Relaxed structures: Sr2AlNbO6

A uniaxial stress strained Sr2AlNbO6 along [111]. Positive strain is tensile. The atoms and the rest of the lattice relaxed, so that the only stress is the imposed one.

Sr2AlNbO6 (Fm-3m), relaxed in r2SCAN+D3(BJ)+SOC:
{"group": "Fm-3m", "cell": {"a": 7.764}, "sites": [["Al", "4a", 0, 0, 0], ["Nb", "4b", 0, 0, 0.5], ["O", "24e", 0, 0, 0.2453], ["Sr", "8c", 0.25, 0.25, 0.25]]}

Sr2AlNbO6 (Fm-3m), +1.5% uniaxial strain along [111], relaxed in r2SCAN:
{"group": "R-3m", "cell": {"a": 5.489, "c": 13.69}, "sites": [["Al", "3a", 0, 0, 0], ["Nb", "3b", 0, 0, 0.5], ["O", "18h", 0.0058, 0.5029, 0.7486], ["Sr", "6c", 0, 0, 0.2507]]}

Sr2AlNbO6 (Fm-3m), +1.5% uniaxial strain along [111], relaxed in PBEsol:
{"group": "R-3m", "cell": {"a": 5.472, "c": 13.65}, "sites": [["Al", "3a", 0, 0, 0], ["Nb", "3b", 0, 0, 0.5], ["O", "18h", 0.0057, 0.5029, 0.7486], ["Sr", "6c", 0, 0, 0.2508]]}

Sr2AlNbO6 (Fm-3m), +1.5% uniaxial strain along [111], relaxed in r2SCAN+D3(BJ)+SOC:
{"group": "R-3m", "cell": {"a": 5.472, "c": 13.648}, "sites": [["Al", "3a", 0, 0, 0], ["Nb", "3b", 0, 0, 0.5], ["O", "18h", 0.0061, 0.503, 0.7485], ["Sr", "6c", 0, 0, 0.2507]]}

Sr2AlNbO6 (Fm-3m), +3% uniaxial strain along [111], relaxed in r2SCAN:
{"group": "R-3m", "cell": {"a": 5.472, "c": 13.893}, "sites": [["Al", "3a", 0, 0, 0], ["Nb", "3b", 0, 0, 0.5], ["O", "18h", 0.0055, 0.5028, 0.7487], ["Sr", "6c", 0, 0, 0.2515]]}

Sr2AlNbO6 (Fm-3m), +3% uniaxial strain along [111], relaxed in PBEsol:
{"group": "R-3m", "cell": {"a": 5.455, "c": 13.853}, "sites": [["Al", "3a", 0, 0, 0], ["Nb", "3b", 0, 0, 0.5], ["O", "18h", 0.0055, 0.5028, 0.7487], ["Sr", "6c", 0, 0, 0.2516]]}

Sr2AlNbO6 (Fm-3m), +3% uniaxial strain along [111], relaxed in r2SCAN+D3(BJ)+SOC:
{"group": "R-3m", "cell": {"a": 5.455, "c": 13.85}, "sites": [["Al", "3a", 0, 0, 0], ["Nb", "3b", 0, 0, 0.5], ["O", "18h", 0.0058, 0.5029, 0.7486], ["Sr", "6c", 0, 0, 0.2515]]}

Sr2AlNbO6 (Fm-3m), +4.5% uniaxial strain along [111], relaxed in r2SCAN:
{"group": "R-3m", "cell": {"a": 5.456, "c": 14.095}, "sites": [["Al", "3a", 0, 0, 0], ["Nb", "3b", 0, 0, 0.5], ["O", "18h", 0.0053, 0.5026, 0.7488], ["Sr", "6c", 0, 0, 0.2524]]}

Sr2AlNbO6 (Fm-3m), +4.5% uniaxial strain along [111], relaxed in PBEsol:
{"group": "R-3m", "cell": {"a": 5.438, "c": 14.055}, "sites": [["Al", "3a", 0, 0, 0], ["Nb", "3b", 0, 0, 0.5], ["O", "18h", 0.0052, 0.5026, 0.7488], ["Sr", "6c", 0, 0, 0.2525]]}

Sr2AlNbO6 (Fm-3m), +4.5% uniaxial strain along [111], relaxed in r2SCAN+D3(BJ)+SOC:
{"group": "R-3m", "cell": {"a": 5.439, "c": 14.052}, "sites": [["Al", "3a", 0, 0, 0], ["Nb", "3b", 0, 0, 0.5], ["O", "18h", 0.0055, 0.5028, 0.7487], ["Sr", "6c", 0, 0, 0.2524]]}

Sr2AlNbO6 (Fm-3m), +4.5% uniaxial strain along [111], other dimensions held, relaxed in r2SCAN:
{"group": "R-3m", "cell": {"a": 5.507, "c": 14.095}, "sites": [["Al", "3a", 0, 0, 0], ["Nb", "3b", 0, 0, 0.5], ["O", "18h", 0.0047, 0.5023, 0.7489], ["Sr", "6c", 0, 0, 0.2519]]}

Sr2AlNbO6 (Fm-3m), +4.5% uniaxial strain along [111], other dimensions held, relaxed in PBEsol:
{"group": "R-3m", "cell": {"a": 5.491, "c": 14.055}, "sites": [["Al", "3a", 0, 0, 0], ["Nb", "3b", 0, 0, 0.5], ["O", "18h", 0.0046, 0.5023, 0.749], ["Sr", "6c", 0, 0, 0.252]]}

Sr2AlNbO6 (Fm-3m), +4.5% uniaxial strain along [111], other dimensions held, relaxed in r2SCAN+D3(BJ)+SOC:
{"group": "R-3m", "cell": {"a": 5.49, "c": 14.052}, "sites": [["Al", "3a", 0, 0, 0], ["Nb", "3b", 0, 0, 0.5], ["O", "18h", 0.005, 0.5025, 0.7488], ["Sr", "6c", 0, 0, 0.2519]]}
